Relaxed structures from a DFT study of gaseous Htfac; name: trifluoroacetylacetone (enol)

They can include metastable forms and fragments. An ion may have rearranged or come apart. Learned potentials proposed many of the starting structures.

The neutral form of the molecule with SMILES FC(F)(F)/C(O)=C/C(C)=O (5 C, 3 F, 5 H and 2 O atoms, singlet), relaxed in ωB97X-D3(BJ):
15
pbc="F F F"
F -2.438 1.584 -0.196
C -2.501 0.242 -0.21
F -3.261 -0.146 0.825
F -3.119 -0.131 -1.341
C -1.112 -0.385 -0.119
O -1.155 -1.703 -0.165
C 0.02 0.354 0.005
C 1.307 -0.335 0.1
C 2.554 0.497 0.246
O 1.369 -1.57 0.061
H -0.196 -1.998 -0.092
H -0.035 1.441 0.039
H 3.437 -0.151 0.301
H 2.645 1.185 -0.61
H 2.484 1.115 1.155

The cation of the molecule with SMILES FC(F)(F)/C(O)=C/C(C)=O (5 C, 3 F, 5 H and 2 O atoms, charge +1, doublet), relaxed in ωB97X-D3(BJ):
15
pbc="F F F"
F 3.629 -0.002 0.494
C 2.555 0.589 0.02
F 2.384 1.783 0.602
F 2.663 0.765 -1.303
C 1.285 -0.261 0.286
O 1.343 -1.355 0.825
C -0.006 0.302 -0.143
C -1.238 -0.452 0.072
C -2.551 0.075 -0.343
O -1.181 -1.594 0.63
H -0.218 -1.826 0.86
H -0.059 1.284 -0.623
H -3.355 -0.627 -0.091
H -2.72 1.051 0.146
H -2.533 0.268 -1.431

The anion of the molecule with SMILES FC(F)(F)/C(O)=C/C(C)=O (5 C, 3 F, 5 H and 2 O atoms, charge -1, doublet), relaxed in ωB97X-D3(BJ):
15
pbc="F F F"
F -3.362 -0.689 -0.555
C -2.501 0.277 -0.087
F -2.452 1.231 -1.054
F -3.2 0.843 0.958
C -1.168 -0.227 0.279
O -1.176 -1.205 1.234
C 0.046 0.252 -0.262
C 1.275 -0.27 0.169
C 2.576 0.247 -0.417
O 1.365 -1.201 1.069
H -0.182 -1.396 1.357
H 0.017 1.036 -1.02
H 3.215 0.654 0.386
H 3.135 -0.584 -0.884
H 2.413 1.033 -1.173

The neutral form of the molecule with SMILES CC(=O)/C=C(\O)[C](F)F (5 C, 2 F, 5 H and 2 O atoms, doublet), relaxed in ωB97X-D3(BJ):
14
pbc="F F F"
C -2.3 0.178 -0.729
C -1.066 -0.426 -0.102
O -1.108 -1.559 0.406
C 0.157 0.349 -0.111
C 1.322 -0.175 0.453
O 1.377 -1.386 1.023
C 2.52 0.552 0.452
F 2.633 1.758 -0.068
F 3.643 0.108 0.96
H -3.135 -0.531 -0.665
H -2.567 1.113 -0.211
H -2.105 0.43 -1.784
H 0.176 1.342 -0.559
H 0.453 -1.755 0.934

The cation of the molecule with SMILES CC(=O)/C=C(\O)[C](F)F (5 C, 2 F, 5 H and 2 O atoms, charge +1, singlet), relaxed in ωB97X-D3(BJ):
14
pbc="F F F"
C -2.378 -0.264 -0.456
C -1.033 0.387 -0.45
O -0.796 1.484 -0.93
C 0.116 -0.349 0.191
C 1.351 0.242 0.212
O 1.701 1.421 -0.275
C 2.432 -0.475 0.839
F 3.592 0.005 0.902
F 2.296 -1.618 1.363
H -3.109 0.393 -0.943
H -2.323 -1.227 -0.991
H -2.694 -0.48 0.578
H -0.037 -1.336 0.637
H 0.882 1.818 -0.677

The anion of the molecule with SMILES CC(=O)/C=C(\O)[C](F)F (5 C, 2 F, 5 H and 2 O atoms, charge -1, singlet), relaxed in ωB97X-D3(BJ):
14
pbc="F F F"
C -2.295 0.175 -0.722
C -1.039 -0.349 -0.039
O -1.182 -1.435 0.646
C 0.152 0.34 -0.184
C 1.374 -0.146 0.463
O 1.282 -1.284 1.205
C 2.568 0.468 0.361
F 2.789 1.608 -0.344
F 3.722 0.054 0.934
H -2.684 -0.597 -1.408
H -3.072 0.359 0.038
H -2.115 1.103 -1.288
H 0.202 1.251 -0.781
H 0.298 -1.548 1.12

The neutral form of the molecule with SMILES CC(=O)/C=[C]/C(F)(F)F (5 C, 3 F, 4 H and 1 O atoms, doublet), relaxed in ωB97X-D3(BJ):
13
pbc="F F F"
C 2.12 -0.271 0.058
C 1.209 -0.006 -1.117
O 1.605 0.097 -2.255
C -0.267 0.131 -0.834
C -0.799 0.056 0.365
C -2.159 0.151 0.964
F -2.242 1.185 1.818
F -2.471 -0.967 1.641
F -3.101 0.33 0.014
H 3.161 -0.327 -0.286
H 1.833 -1.216 0.546
H 2.011 0.53 0.806
H -0.899 0.307 -1.719

The cation of the molecule with SMILES CC(=O)/C=[C]/C(F)(F)F (5 C, 3 F, 4 H and 1 O atoms, charge +1, singlet), relaxed in ωB97X-D3(BJ):
13
pbc="F F F"
C -0.539 -2.057 1.244
C 0.694 -1.442 1.651
O 1.655 -0.994 1.992
C 0.553 3.068 -2.025
C 0.242 2.054 -1.453
C -0.147 0.828 -0.771
F 0.786 -0.158 -0.905
F -1.305 0.321 -1.207
F -0.279 1.002 0.576
H -0.681 -2.968 1.852
H -0.457 -2.299 0.17
H -1.352 -1.329 1.414
H 0.831 3.976 -2.54

The anion of the molecule with SMILES CC(=O)/C=[C]/C(F)(F)F (5 C, 3 F, 4 H and 1 O atoms, charge -1, singlet), relaxed in ωB97X-D3(BJ):
13
pbc="F F F"
C 2.181 -0.174 0.136
C 1.188 0.016 -0.999
O 1.592 0.091 -2.159
C -0.25 0.083 -0.663
C -0.695 0.024 0.614
C -2.168 0.101 0.774
F -2.541 1.188 1.519
F -2.669 -0.994 1.428
F -2.976 0.193 -0.355
H 3.203 -0.023 -0.243
H 2.076 -1.194 0.537
H 1.949 0.503 0.969
H -0.89 0.185 -1.558

The neutral form of the molecule with SMILES [CH2]C(=O)/C=C(\O)C(F)(F)F (5 C, 3 F, 4 H and 2 O atoms, doublet), relaxed in ωB97X-D3(BJ):
14
pbc="F F F"
C -2.709 0.207 -0.498
C -1.487 -0.346 0.032
O -1.523 -1.396 0.717
C -0.216 0.33 -0.24
C 0.928 -0.202 0.26
O 0.998 -1.302 0.988
C 2.299 0.424 0.026
F 2.893 0.715 1.194
F 2.21 1.559 -0.688
F 3.098 -0.422 -0.644
H -3.65 -0.307 -0.289
H -2.706 1.12 -1.098
H -0.184 1.243 -0.832
H 0.048 -1.622 1.073

The cation of the molecule with SMILES [CH2]C(=O)/C=C(\O)C(F)(F)F (5 C, 3 F, 4 H and 2 O atoms, charge +1, singlet), relaxed in ωB97X-D3(BJ):
14
pbc="F F F"
C -2.922 -0.299 0.004
C -1.495 -0.147 0
O -2.09 0.8 0.628
C -0.195 -0.506 -0.308
C 0.869 0.275 0.11
O 0.698 1.363 0.791
C 2.316 -0.151 -0.238
F 3.166 0.751 0.272
F 2.461 -0.2 -1.557
F 2.566 -1.343 0.29
H -3.504 0.031 -0.863
H -3.395 -0.96 0.738
H -0.016 -1.416 -0.882
H 1.543 1.803 1.014

The anion of the molecule with SMILES [CH2]C(=O)/C=C(\O)C(F)(F)F (5 C, 3 F, 4 H and 2 O atoms, charge -1, singlet), relaxed in ωB97X-D3(BJ):
14
pbc="F F F"
C -2.656 0.173 -0.47
C -1.483 -0.313 0.013
O -1.476 -1.452 0.757
C -0.175 0.309 -0.212
C 0.975 -0.246 0.299
O 1.092 -1.31 1.002
C 2.312 0.454 0.007
F 2.97 0.777 1.148
F 2.206 1.607 -0.703
F 3.15 -0.345 -0.7
H -3.597 -0.345 -0.268
H -2.666 1.088 -1.067
H -0.135 1.224 -0.802
H -0.517 -1.622 0.995
